Crystal record: Zn2Al3GaTe8 (C2)

Zn2Al3GaTe8 was derived from MgGa2Te4 (I-4; itself a constructed crystal) by replacing 75% of the Ga by Al in an ordered pattern, then replacing Mg by Zn.

Method
We optimised the atoms and lattice with plane-wave r2SCAN in VASP, keeping the symmetry. We then ran the hybrid HSE06 (VASP) on the result. For comparison we relaxed it with PBEsol (GPAW).

Computing times, on virtual CPUs of a shared Intel Xeon server
Method | k-points | One run
r2SCAN (VASP) | 4×4×3 | not given
r2SCAN (GPAW) | 4×4×3 | 16 min on 8 CPUs
PBEsol (GPAW) | 4×4×3 | 3.8 min on 2 CPUs
LAK (VASP) | 4×4×3 | not given
TASK (GPAW) | 4×4×3 | 3 min on 6 CPUs
PBEsol0 (VASP) | 2×2×2 | not given
HSE06 (VASP) | 2×2×2 | not given
One run is the wall time to compute the 14-atom cell from scratch, at fixed geometry with those k-points, plus any analysis of its bands, orbitals and charges, which differs between methods.

Spin-orbit coupling is left out of the properties listed below, though the crystal holds Te.

Structure
The crystal is monoclinic (C2). Its primitive cell in extended XYZ format, in Å:
14
Lattice="-3.0174 3.0185 -5.9504 3.0174 -3.0185 -5.9504 -6.0393 -6.0415 0" pbc="T T T"
Zn -6.032 -6.038 -0.005
Zn -3.027 -3.024 -5.955
Al -6.04 -6.04 -5.948
Al -3.019 -3.022 -11.899
Al -0.001 -3.02 -2.977
Ga -3.021 -6.04 -8.922
Te -4.475 -7.472 -4.382
Te -4.468 -1.43 -4.38
Te -4.44 -4.591 -1.57
Te -1.432 -1.564 -7.518
Te -1.566 -4.609 -4.382
Te -1.569 1.428 -4.38
Te -4.618 -4.471 -7.52
Te -1.588 -1.457 -1.567

Properties
Method | Band gap (eV) | Formation energy (eV/atom) | Volume per atom (Å³) | Harmonic-mean electron mass (m_e)
r2SCAN | 1.74 | −0.549 | 30.99 | 0.373
HSE06 | 2.19 | n/a | n/a | n/a
PBEsol | 1.21 | −0.385 | 29.82 | 0.314

In r2SCAN the gap is indirect; the valence edge is mainly Te p; the conduction edge is mainly Ga s and Te p. The hybrid PBEsol0 in the program VASP disagrees on the band gap, giving 2.80 eV.

Stability
At 0 K, the machine-learned potential PET-OMAD-S finds no imaginary vibration at the zone centre.